Relaxed point defects in BiAg3Ta2Cs6Te12 (C2/c)

Each is one defect in a periodic cell, named by the atoms that it adds and removes. Nearby atoms may have rearranged, and its site needn't be the most stable one. Unless it was free, the lattice is the bulk crystal's, which may come from another functional.

One Ag vacancy (Ag11Bi4Cs24Ta8Te48), relaxed in r2SCAN+rVV10:
95
Lattice="14.9085 0 -0.1143 -0.0921 -9.9179 13.0153 14.9085 -19.8358 -0.1143" pbc="T T T"
Te 19.076 -18.919 1.288
Cs 24.011 -18.984 1.416
Cs 16.711 -15.685 1.397
Cs 16.567 -9.162 1.366
Cs 9.306 -5.874 1.438
Te 22.128 -15.327 1.472
Te 14.351 -12.483 1.451
Te 18.928 -12.497 1.53
Cs 9.629 -12.218 1.455
Te 14.445 -5.387 1.511
Te 7.084 -2.558 1.497
Cs 2.02 -2.373 1.458
Te 14.525 -18.897 1.609
Te 11.467 -15.967 1.645
Te 7.093 -8.993 1.649
Te 4.004 -6.077 1.624
Te 11.347 -2.506 1.723
Te 12.517 -8.651 2.215
Ag 20.562 -17.079 2.934
Ta 20.534 -13.932 3.039
Bi 20.483 -20.654 3.051
Ag 27.904 -20.601 3.083
Ag 20.45 -10.735 3.076
Ta 13.06 -3.904 3.09
Ta 13.024 -17.424 3.179
Ag 12.982 -14.298 3.25
Ta 5.543 -7.531 3.182
Ag 5.576 -4.391 3.15
Bi 13.527 -10.996 3.72
Te 19.048 -15.462 4.589
Te 18.885 -8.987 4.602
Te 14.626 -22.356 4.653
Te 11.489 -18.864 4.747
Te 14.607 -15.976 4.71
Te 7.137 -12.456 4.71
Te 7.095 -6.076 4.729
Te 11.449 -5.443 4.653
Te 19.022 -22.394 4.751
Cs 16.976 -19.012 4.755
Te 21.875 -18.91 4.802
Te 13.088 -7.701 4.763
Cs 23.951 -22.147 4.871
Cs 9.268 -15.723 4.911
Cs 16.876 -12.465 4.886
Te 11.4 -12.439 4.853
Cs 9.369 -9.159 4.907
Cs 1.831 -5.78 4.879
Cs 27.876 -23.858 7.849
Te 15.238 -20.672 7.868
Cs 13.117 -17.365 7.948
Te 18.209 -17.177 7.9
Cs 20.465 -13.982 7.898
Te 18.221 -24.234 8.014
Te 25.665 -20.708 8.03
Cs 20.239 -20.574 7.965
Te 15.104 -13.656 8.047
Te 7.801 -10.818 7.984
Cs 5.668 -7.489 7.991
Te 10.726 -7.255 8.036
Te 15.123 -7.326 8.016
Te 22.597 -23.643 8.062
Te 22.596 -17.241 8.068
Te 18.238 -10.785 8.06
Cs 12.675 -10.661 8.069
Te 10.743 -14.332 8.184
Ta 16.662 -25.688 9.564
Ag 16.689 -22.508 9.563
Ta 24.158 -22.181 9.593
Bi 16.696 -18.914 9.602
Ag 16.674 -15.378 9.554
Ta 16.683 -12.233 9.601
Ag 24.127 -25.324 9.652
Ag 9.231 -18.984 9.724
Ta 9.24 -15.808 9.748
Ag 1.78 -9.039 9.709
Bi 9.209 -9.02 9.727
Ag 9.222 -12.614 9.76
Te 18.22 -27.12 11.123
Te 15.147 -24.217 11.127
Te 25.744 -23.621 11.121
Te 18.233 -13.711 11.124
Te 22.628 -20.742 11.163
Cs 13.196 -20.557 11.244
Te 15.172 -10.772 11.168
Cs 27.719 -27.302 11.281
Te 22.597 -27.107 11.307
Cs 20.389 -23.888 11.27
Te 18.123 -20.711 11.328
Cs 20.253 -17.422 11.294
Te 10.799 -17.265 11.284
Te 15.188 -17.169 11.304
Te 7.678 -14.346 11.293
Cs 12.929 -13.928 11.322
Cs 5.709 -10.684 11.328
Te 10.676 -10.784 11.466
